Relaxed structures: amorphous Zn22Ti5Te73 oxide

A learned potential made each cell by melting and quenching, and DFT then relaxed it at 0 K.

A cell of the glass, with its volume free (O64Te26Ti2Zn8), relaxed in r2SCAN+rVV10:
100
Lattice="11.5207 0 0 0 11.5207 0 0 0 11.5207" pbc="T T T"
Te 4.256 8.668 0.029
O 7.567 10.695 0.494
Te 5.907 0.247 0.811
Te 8.312 3.283 0.798
O 3.738 0.918 0.88
O 6.085 6.963 0.901
O 9.881 0.606 1.044
O 8.47 5.144 1.038
O 5.194 10.079 1.112
O 3.024 6.278 1.173
O 5.032 3.998 1.61
Zn 11.498 1.599 1.703
O 0.09 5.024 1.778
Ti 1.06 6.732 1.811
O 1.542 8.679 1.938
Zn 4.914 5.847 2.149
O 10.826 7.505 2.106
Te 0 9.795 2.138
Te 8.896 6.807 2.321
O 0.956 11.43 2.352
O 10.154 2.888 2.591
O 1.22 2.794 2.88
O 6.276 11.473 2.901
O 6.89 6.371 3.28
Te 11.129 4.228 3.452
O 1.724 6.373 3.505
O 7.093 2.607 3.619
O 9.521 5.533 3.567
O 4.402 7.1 3.569
Te 2.952 2.763 3.657
O 8.444 8.341 3.712
O 11.105 9.717 3.968
O 8.754 0.415 4.132
Te 6.46 8.082 4.055
Te 6.907 0.765 4.434
O 5.107 4.447 4.406
Te 2.85 7.691 4.482
O 2.949 1.073 4.561
Zn 9.237 9.947 4.638
Te 6.911 4.18 4.722
O 0.168 1.095 5.085
O 2.473 3.746 5.147
Te 1.498 11.372 5.127
Zn 9.849 1.44 5.41
O 4.433 8.826 5.477
O 9.68 3.363 5.633
O 7.395 10.291 5.616
O 6.681 7.402 5.799
Zn 3.842 4.818 5.957
O 2.933 6.582 6.028
O 6.517 2.944 6.219
Te 11.216 7.816 6.163
O 9.589 8.739 6.24
O 10.143 6.202 6.259
O 0.432 9.883 6.577
Zn 8.346 7.031 6.686
O 1.968 0.291 7.041
O 9.224 0.358 7.021
O 8.009 5.056 7.186
Te 4.763 8.2 7.237
Te 9.762 4.252 7.316
O 5.114 4.971 7.392
Te 7.645 10.565 7.476
O 6.618 0.624 7.714
O 3.019 8.779 7.744
O 5.722 9.755 7.723
Te 6.335 3.706 7.99
O 0.133 7.653 8.035
O 8.788 2.773 8.149
Te 1.178 10.49 8.228
Zn 2.074 7.15 8.252
O 4.809 2.405 8.457
O 8.443 7.698 8.545
Te 4.763 0.499 8.649
Ti 9.832 1.266 8.572
O 11.309 2.288 8.567
O 11.106 11.204 8.952
O 2.17 5.415 9.086
O 2.861 0.809 9.699
Te 9.879 7.607 9.732
O 9.94 5.77 9.836
Te 1.172 3.036 9.865
O 8.742 0.639 9.966
O 3.163 7.506 10.203
O 5.722 0.349 10.273
O 5.744 8.38 10.271
O 3.553 10.064 10.534
O 4.64 5.256 10.594
Te 6.83 6.827 10.734
Te 2.7 5.789 10.863
O 6.832 3.641 11.021
O 9.723 3.214 11.146
Zn 11.037 4.707 11.12
O 8.439 7.831 11.151
Te 9.28 10.947 11.298
Te 2.369 0.117 11.385
O 1.003 1.696 11.378
Te 4.852 3.469 11.37
O 2.629 3.947 11.392
O 0.907 6.33 11.351

A cell of the glass, with its volume free (O64Te26Ti2Zn8), relaxed in r2SCAN+rVV10:
100
Lattice="11.5354 0 0 0 11.5354 0 0 0 11.5354" pbc="T T T"
O 1.555 8.926 0.019
O 8.725 1.232 0.192
O 0.332 4.091 0.417
O 3.505 6.797 0.36
O 6.533 9.077 0.428
Ti 11.336 9.644 0.525
Zn 2.828 10.559 0.486
O 6.086 6.654 0.623
Te 7.824 7.565 0.845
Te 11.259 5.701 1.108
Te 4.899 8.212 1.061
O 2.097 1.804 1.17
O 4.868 3.361 1.241
O 8.481 5.63 1.208
O 1.151 10.914 1.512
O 9.929 10.389 1.623
O 4.321 10.813 1.79
O 6.719 0.425 1.889
O 7.942 3.072 1.98
Te 8.412 1.274 2.245
Te 2.479 4.285 2.185
O 1.332 5.959 2.203
O 11.366 8.426 2.38
Te 0.99 0.991 2.524
O 10.528 4.75 2.649
Ti 8.589 4.75 2.767
O 6.911 7.88 2.839
Te 4.982 0.574 2.914
Te 10.014 9.402 3.326
O 1.386 3.285 3.387
O 3.562 4.988 3.55
O 6.878 5.11 3.538
O 2.434 0.642 3.659
Zn 1.014 7.451 3.691
O 8.961 6.463 3.933
O 2.664 8.39 3.989
O 10.909 10.985 3.969
O 7.586 1.381 4.219
O 9.236 3.605 4.439
Zn 11.313 4.114 4.378
Te 7.162 6.837 4.406
O 5.317 10.945 4.43
O 0.813 5.829 4.858
O 11.117 8.451 4.913
O 4.309 2.5 5.054
Te 7.669 2.981 5.31
Te 4.436 4.36 5.323
Zn 2.476 1.78 5.365
Te 3.785 8.228 5.438
O 0.568 1.331 5.72
Te 0.407 10.969 5.766
O 8.571 8.314 5.9
O 3.308 6.463 6.033
O 2.638 4.039 6.056
O 7.463 5.278 6.227
Te 10.152 7.317 6.186
Te 5.6 0.038 6.369
O 0.15 3.953 6.428
O 3.227 0.226 6.531
Te 1.519 5.543 6.606
O 2.548 8.937 6.721
O 7.319 10.781 6.748
O 10.295 10.91 6.657
O 8.484 2.284 6.828
O 4.926 9.936 6.988
Zn 8.749 0.442 7.262
O 5.009 4.392 7.386
Zn 7.556 8.964 7.5
O 11.024 8.179 7.643
O 6.275 7.465 7.663
Te 11.203 2.687 7.843
Te 2.984 10.489 7.918
O 1.066 10.83 7.864
Te 7.053 5.801 7.988
O 8.848 6.549 8.005
O 1.347 2.129 8.529
Zn 10.809 10.232 8.548
O 4.803 0.557 8.63
O 2.573 4.991 8.644
Te 3.866 3.627 8.812
O 9.034 9.131 8.984
O 9.525 0.434 9.073
O 11.047 4.08 9.072
Te 9.76 7.442 9.61
O 7.098 11.419 9.691
Zn 1.097 4.612 10.062
O 4.841 4.682 10.119
Te 5.453 0.457 10.361
O 5.987 2.314 10.366
O 8.048 7.046 10.436
O 2.721 0.333 10.49
Te 2.495 7.629 10.537
O 2.572 3.209 10.601
O 11.067 10.75 10.638
Te 1.459 1.686 10.742
Te 8.866 11.167 10.656
O 1.045 6.403 10.829
O 4.057 9.145 11.09
O 10.292 8.342 11.331
Te 6.02 3.936 11.513

A cell of the glass, with its volume free (O64Te27TiZn8), relaxed in r2SCAN+rVV10:
100
Lattice="11.496 0 0 0 11.496 0 0 0 11.496" pbc="T T T"
O 4.002 4.989 0.125
O 9.247 9.969 0.108
Te 5.931 7.18 0.168
Ti 8.532 0.581 0.43
Te 3.554 9.218 0.353
O 1.826 6.64 0.717
O 1.63 0.41 0.828
O 8.448 2.323 0.834
O 5.144 1.968 0.886
Zn 10.172 3.376 0.863
O 9.052 5.073 1.018
O 6.786 8.762 1.035
O 10.362 0.626 1.186
O 0.638 3.712 1.154
O 4.586 10.551 1.198
O 4.363 7.789 1.347
Te 7.353 4.34 1.437
Te 0.105 10.79 1.698
O 6.636 6.15 1.779
O 7.511 11.267 1.89
O 11.323 7.389 2.245
O 2.106 8.97 2.227
Te 4.032 1.442 2.273
O 3.094 3.112 2.314
Te 6.36 9.917 2.487
Te 9.446 8.108 2.641
Te 1.656 7.207 2.658
Te 1.102 3.083 2.868
O 10.397 3.266 3.021
O 10.15 9.835 3.066
O 0.415 0.2 3.313
O 7.671 8.8 3.473
O 5.314 1.85 3.639
O 1.382 4.71 3.727
O 9.619 7.42 4.394
O 4.46 7.939 4.382
O 2.795 10.676 4.512
Te 5.18 6.249 4.554
O 9.064 1.302 4.739
Zn 9.963 11.044 4.715
Te 9.657 3.063 4.765
O 1.219 7.756 4.901
Te 1.555 0.404 5.114
Zn 2.923 8.868 5.102
Te 6.195 2.083 5.446
Zn 7.87 8.323 5.44
O 11.321 2.815 5.566
Zn 1.007 4.454 5.604
O 6.698 6.685 5.609
O 6.193 0.177 5.666
O 8.568 10.153 5.778
O 0.143 10.87 5.81
O 4.114 5.55 5.928
O 11.135 5.728 6.026
Te 11.076 7.564 5.976
O 4.486 2.525 6.202
O 8.857 7.239 6.939
O 2.374 0.326 7.048
O 2.122 3.82 7.005
O 3.188 9.046 7.048
O 6.487 9.183 7.032
Te 7.323 10.855 7.095
O 6.993 4.521 7.187
O 7.073 1.95 7.296
O 9.412 3.02 7.721
Te 3.405 2.758 7.841
Te 3.348 6.152 7.755
Te 7.401 6.398 7.751
O 0.565 7.472 7.956
Te 1.96 10.178 7.966
O 4.842 7.098 8.245
Zn 4.841 9.131 8.417
O 4.1 4.469 8.535
O 5.571 11.107 8.471
Te 7.672 3.29 8.552
Te 10.871 3.982 8.649
Te 10.466 0.35 8.675
O 0.364 2.385 8.79
O 10.059 9.999 8.834
O 8.606 5.313 8.88
O 3.151 10.262 9.362
O 5.345 2.233 9.509
O 2.547 6.549 9.745
O 0.578 0.014 9.78
Te 0.438 7.662 9.808
O 9.971 7.749 9.969
O 9.421 0.98 10.056
Te 8.607 9.124 10.096
Te 5.276 0.429 10.17
O 10.074 3.78 10.327
O 0.01 5.912 10.306
O 2.745 2.061 10.384
O 5.01 8.855 10.543
O 7.073 0.26 10.693
Zn 9.285 5.856 10.698
O 7.794 7.37 10.786
Te 1.032 1.615 10.892
Zn 4.93 3.429 11.031
Te 2.229 5.165 11.098
O 6.72 4.315 11.195

A cell of the glass, with its volume free (O64Te26Ti2Zn8), relaxed in r2SCAN+rVV10:
100
Lattice="11.3754 0 0 0 11.3754 0 0 0 11.3754" pbc="T T T"
O 7.183 0.897 0.05
O 7.008 3.641 0.223
Te 4.827 7.602 0.153
O 0.766 10.19 0.168
O 5.086 5.712 0.273
O 0.346 7.738 0.354
O 6.511 8.155 0.639
O 10.007 0.21 0.657
Te 10.571 9.18 0.871
Te 5.843 11.302 0.901
O 4.832 1.531 0.985
O 2.655 3.604 1.061
O 9.139 7.49 1.127
O 0.796 1.347 1.554
Te 6.01 4.429 1.63
Te 2.852 1.501 1.657
O 7.497 5.632 1.698
O 3.98 7.899 1.816
O 3.18 10.787 1.795
Te 1.878 7.054 1.919
Te 11.346 4.31 2.087
Zn 7.493 7.572 2.413
Te 8.682 2.058 2.505
O 0.25 6.098 2.712
O 7.745 0.267 2.78
O 7.06 2.931 2.925
O 9.655 4.123 2.869
O 1.497 8.559 2.946
O 6.654 9.121 3.237
O 2.85 5.977 3.415
O 4.227 3.19 3.599
O 0.813 3.519 3.608
O 5.775 5.953 3.558
Te 3.143 10.163 3.585
O 4.535 0.202 4.009
O 9.313 9.628 3.962
O 1.8 11.288 4.145
O 9.44 1.861 4.223
O 8.482 6.925 4.151
Te 7.594 10.351 4.225
Zn 2.564 4.056 4.381
Te 4.325 6.687 4.46
Te 8.037 5.162 4.557
Te 4.866 1.966 4.838
Te 11.031 11.362 4.762
Te 10.672 7.969 4.936
Zn 10.808 3.232 5.066
O 0.266 9.57 5.497
O 3.136 2.151 5.622
O 3.906 5.275 5.626
O 9.556 4.636 5.68
O 0.701 6.85 5.771
O 0.428 1.456 5.885
O 1.215 4.156 6.117
O 6.234 8.718 6.231
O 9.768 11.254 6.203
O 7.253 5.663 6.274
O 9.627 7.907 6.492
Zn 7.73 7.524 6.626
O 5.656 3.129 6.687
O 3.575 8.454 6.907
Ti 1.907 2.319 7.016
Te 1.62 5.795 7.065
O 8.871 2.291 7.175
Zn 8.345 4.199 7.213
Te 7.802 0.772 7.37
Zn 10.722 0.754 7.752
Te 5.158 8.832 7.768
O 5.038 10.785 7.802
O 3.06 3.704 7.882
Te 4.879 4.317 7.883
Te 1.677 9.765 7.89
O 2.539 0.97 7.975
O 0.192 2.458 8.298
O 0.422 5.423 8.454
O 7.811 8.335 8.522
O 1.162 8.101 8.554
O 8.936 11.254 8.633
O 0.286 10.725 8.724
O 6.803 1.425 8.825
Te 9.606 8.736 8.802
O 7.664 4.357 8.969
Te 4.058 0.317 9.318
Te 10.459 3.646 9.379
O 2.956 10.112 9.369
O 5.217 3.369 9.503
O 9.893 7.031 9.7
Ti 7.102 2.97 9.909
Zn 0.578 6.817 9.97
O 9.244 2.361 10.128
Zn 8.767 0.306 10.539
Te 2.428 3.943 10.598
O 0.515 3.463 10.694
O 2.143 5.774 10.696
O 9.443 9.484 10.656
O 5.086 10.572 10.662
O 2.563 1.083 11.15
Te 0.34 0.642 11.214
Te 8.545 6.247 11.185
O 9.898 4.979 11.359

A cell of the glass, with its volume free (O64Te26Ti2Zn8), relaxed in r2SCAN+rVV10:
100
Lattice="11.4986 0 0 0 11.4986 0 0 0 11.4986" pbc="T T T"
O 8.202 1.503 0.153
O 11.133 2.717 0.353
O 5 9.385 0.368
Te 0.414 0.978 0.493
Te 0.061 7.948 0.466
Te 4.892 11.278 0.603
O 5.61 2.103 0.993
Te 5.463 3.971 1.002
O 5.342 6.761 0.967
O 10.079 6.562 1.067
O 2.076 1.719 1.371
O 6.58 11.174 1.578
Te 11.352 4.132 1.77
Te 7.71 1.177 2.031
O 9.536 3.943 2.097
O 9.199 0.128 2.248
O 3.224 8.069 2.254
Te 5.132 8.099 2.256
O 6.466 4.26 2.616
Te 2.251 9.79 2.791
O 3.87 10.697 2.82
O 0.267 2.688 2.982
O 2.599 4.498 3.249
Te 2.084 2.008 3.339
O 1.251 0.247 3.477
O 11.189 9.781 3.513
Zn 8.798 4.575 3.67
O 0.024 5.268 3.867
O 5.133 6.956 3.895
O 4.797 2.648 4.058
Te 1.823 5.863 4.238
Te 10.7 11.444 4.339
Te 5.644 4.367 4.455
Te 9.964 8.372 4.52
O 7.472 5.497 4.601
O 2.272 9.19 4.57
Te 6.922 7.45 4.885
O 9.628 3.504 5.107
O 9.397 10.132 5.141
O 5.918 0.252 5.183
O 6.855 3.073 5.218
O 1.081 2.23 5.334
Zn 0.013 3.862 5.615
O 3.311 1.039 5.668
O 11.367 7.887 5.652
O 6.13 9.076 5.728
O 8.491 1.111 5.795
Ti 4.951 1.993 5.835
Te 4.115 9.945 5.833
O 0.27 11.144 5.942
O 1.707 5.046 5.951
O 8.756 7.786 5.968
Zn 1.061 9.258 6.237
Te 8.516 2.869 6.502
O 4.419 3.547 6.548
O 6.293 6.743 6.54
Te 7.059 11.408 6.631
Te 1.72 0.972 6.741
O 3.804 8.28 6.73
O 2.483 10.556 6.942
O 6.279 1.503 7.356
O 10.229 2.11 7.447
Zn 2.991 4.511 7.457
O 10.863 4.476 7.529
O 5.18 10.338 7.513
Ti 5.786 8.221 7.653
Zn 8.928 8.446 7.808
O 1.056 8.633 8.256
O 3.483 1.301 8.425
Te 11.121 6.206 8.43
O 1.764 3.201 8.524
O 9.274 6.603 8.481
Zn 3.004 8.034 8.535
O 7.19 8.837 8.499
O 9.841 10.021 8.557
O 2.352 6.099 8.735
Te 10.79 3.067 9.035
Zn 4.374 11.198 9.035
O 8.136 0.684 9.127
O 4.869 7.613 9.17
Te 1.152 10.263 9.24
O 4.07 4.255 9.402
O 8.847 3.327 9.577
O 2.966 9.885 9.64
Te 2.982 2.525 9.863
O 10.963 5.045 9.93
Te 7.333 2.269 10.112
Te 9.08 10.804 10.071
O 5.697 0.107 10.413
O 10.522 0.475 10.365
O 1.462 1.055 10.426
O 10.397 7.741 10.416
Te 3.049 5.635 10.462
Zn 5.875 7.925 10.782
Te 8.945 6.433 10.959
O 0.602 9.657 10.979
O 2.04 4.174 11.052
O 7.771 7.835 11.244
O 1.379 6.841 11.329
O 6.931 4.145 11.36

A cell of the glass, with its volume free (O66Te27Ti2Zn8), relaxed in r2SCAN+rVV10:
103
Lattice="11.5369 0 0 0 11.5369 0 0 0 11.5369" pbc="T T T"
O 0.8 3.148 0.003
O 5.903 0.996 0.15
O 3.518 2.262 0.087
Te 7.341 8.088 0.209
Te 10.163 10.944 0.181
Zn 2.09 7.681 0.408
O 7.968 3.712 0.494
O 10.764 5.215 0.504
O 1.992 5.705 0.513
O 0.159 9.527 0.6
O 8.924 0.902 0.897
O 3.712 11.13 0.992
O 4.183 7.594 1.113
O 8.591 9.267 1.113
Te 4.613 1.411 1.422
O 5.475 3.503 1.449
O 8.331 6.772 1.482
O 10.903 11.379 1.953
Te 7.165 3.932 2.227
Zn 10.841 4.447 2.313
O 1.541 8.061 2.323
Te 0.937 9.959 2.284
O 2.233 2 2.501
Te 9.667 7.859 2.471
O 7.256 2.035 2.651
O 9.614 3.06 2.734
Te 9.045 1.239 2.767
O 6.167 8.463 2.769
Te 4.384 7.795 2.94
O 1.054 4.55 3.146
O 10.441 6.23 3.303
O 5.045 5.998 3.357
O 7.359 11.009 3.408
Zn 0.862 6.561 3.517
Te 2.344 3.313 3.766
O 11.355 9.419 3.77
O 8.564 8.266 3.92
O 4.761 10.028 4.248
Te 6.85 9.526 4.328
O 6.348 3.76 4.454
O 4.486 1.735 4.654
O 1.221 2.29 4.963
O 1.918 6.481 5.171
Te 6.275 1.886 5.262
Te 5.222 5.387 5.251
O 6.951 6.191 5.45
Te 3.813 11.386 5.423
Te 0.361 10.445 5.535
O 4.735 7.28 5.889
Te 2.775 8.132 5.861
Te 8.721 5.546 6.001
O 10.055 10.485 5.97
O 10.519 1.532 6.082
O 5.55 11.499 6.218
O 11.266 4.304 6.255
O 0.751 8.746 6.288
Te 0.473 2.675 6.735
Zn 1.176 5.634 6.772
O 3.169 10.065 6.834
O 5.891 2.653 6.929
O 8.087 0.788 6.958
O 2.415 4.093 7.017
O 9.057 6.952 7.148
O 3.151 0.989 7.223
O 7.985 4.382 7.261
O 7.773 9.45 7.342
O 0.591 11.336 7.361
Te 9.836 0.317 7.453
O 4.849 5.265 7.646
O 2.854 7.443 7.606
Zn 7.641 2.51 7.787
O 0.146 6.488 8.097
Ti 4.912 7.198 8.14
O 5.175 9.061 8.189
Te 3.82 3.722 8.269
Te 6.469 10.432 8.329
O 10.131 2.403 8.42
O 6.766 6.969 8.44
Te 2.399 11.329 8.465
Ti 8.403 8.105 8.572
Te 0.445 8.126 8.878
O 10.174 8.728 8.854
Zn 7.194 5.161 8.984
O 1.959 1.54 9.5
O 7.881 2.064 9.68
O 8.997 4.602 9.72
O 3.049 4.651 9.706
O 4.212 11.247 9.656
O 7.391 9.483 9.781
O 5.713 4.158 9.931
O 4.439 6.898 9.89
Te 9.558 2.833 10.182
O 8.56 7.362 10.451
O 0.517 7.249 10.598
O 11.226 0.657 10.752
Te 0.728 5.141 10.822
O 2.666 9.231 10.877
Zn 6.525 2.656 10.988
Te 4.707 5.421 11.11
Te 4.327 10.011 11.102
Te 1.646 1.5 11.406
Zn 8.872 5.542 11.462
O 6.492 6.063 11.47
